Relaxed structures: In0.375Ga0.625As/In0.5625Al0.4375P on In0.25Ga0.75As(001)

Each layer is strained to the substrate's lattice, and an alloy is one quasirandom cell.

A superlattice of the two layers (Al11As24Ga15In22P24), relaxed in r2SCAN:
96
Lattice="8.1459 0 0 0 8.1459 0 0 0 34.4733" pbc="T T T"
Ga 4.089 4.124 0.675
Ga 8.13 4.129 0.655
Ga 4.089 8.089 0.692
In 8.131 8.094 0.679
As 2.034 4.162 2.04
As 6.112 4.183 2.074
As 6.005 8.036 2.19
As 2.141 8.051 2.156
In 2.075 2.072 3.6
In 6.071 2.074 3.605
Ga 2.071 6.067 3.59
Ga 6.077 6.069 3.627
As 0.009 6.102 4.957
As 0.002 2.027 5.131
As 4.065 5.999 5.076
As 4.071 2.138 5.251
In 0.003 4.111 6.65
Ga 4.07 4.108 6.662
In 0.004 8.093 6.656
In 4.071 8.101 6.658
As 2.137 4.091 8.163
As 6.009 4.092 8.159
As 2.037 8.138 8.278
As 6.11 8.137 8.274
Ga 2.07 2.075 9.601
Ga 6.077 2.075 9.6
Ga 2.07 6.08 9.6
Ga 6.077 6.08 9.599
As 0.001 6.012 10.92
As 0.002 2.144 10.958
As 4.073 6.106 11.022
As 4.072 2.04 11.061
Ga 0.003 4.105 12.428
Ga 4.072 4.1 12.438
In 0.004 8.127 12.44
Ga 4.072 8.117 12.439
As 6.109 4.147 13.821
As 2.039 4.153 13.832
As 2.147 8.062 13.932
As 6.003 8.068 13.921
Ga 6.073 6.078 15.332
In 2.084 2.064 15.401
In 6.065 2.065 15.399
Ga 2.08 6.078 15.36
As 8.133 6.121 16.681
As 4.095 5.994 16.816
As 0.001 2.009 16.923
As 4.075 2.135 17.061
Al 4.091 4.133 18.433
In 8.125 4.138 18.374
In 4.093 8.071 18.435
In 8.123 8.065 18.44
P 6.023 4.103 19.843
P 2.122 4.204 19.761
P 2.035 8.03 19.924
P 6.107 8.128 20.004
In 2.047 2.095 21.21
Al 6.096 2.091 21.191
Al 2.048 6.06 21.224
Al 6.096 6.063 21.22
P 4.076 6.004 22.51
P 8.141 5.993 22.49
P 4.191 2.139 22.602
P 8.027 2.147 22.58
Al 4.106 4.102 23.94
Al 8.111 4.101 23.935
In 4.109 8.114 23.942
In 8.103 8.113 23.942
P 2.036 4.074 25.171
P 6.108 4.188 25.289
P 2.042 0.006 25.379
P 6.097 8.043 25.499
In 2.055 2.102 26.787
In 6.094 2.099 26.788
In 2.053 6.052 26.785
Al 6.096 6.057 26.785
P 8.034 6.08 28.143
P 4.189 5.989 28.217
P 0 2.055 28.257
P 4.075 2.148 28.331
Al 4.107 4.101 29.674
In 8.102 4.103 29.724
In 4.112 8.111 29.666
In 8.102 8.107 29.676
P 2.154 4.185 31.027
P 2.037 8.039 31.124
P 5.979 4.066 31.16
P 6.104 0.01 31.256
Al 2.072 6.08 32.442
In 2.075 2.069 32.461
Al 6.071 2.067 32.508
Al 6.075 6.083 32.46
P 0.003 6.004 33.669
P 8.055 2.142 33.822
P 4.072 6.112 33.785
P 4.163 2.03 33.937
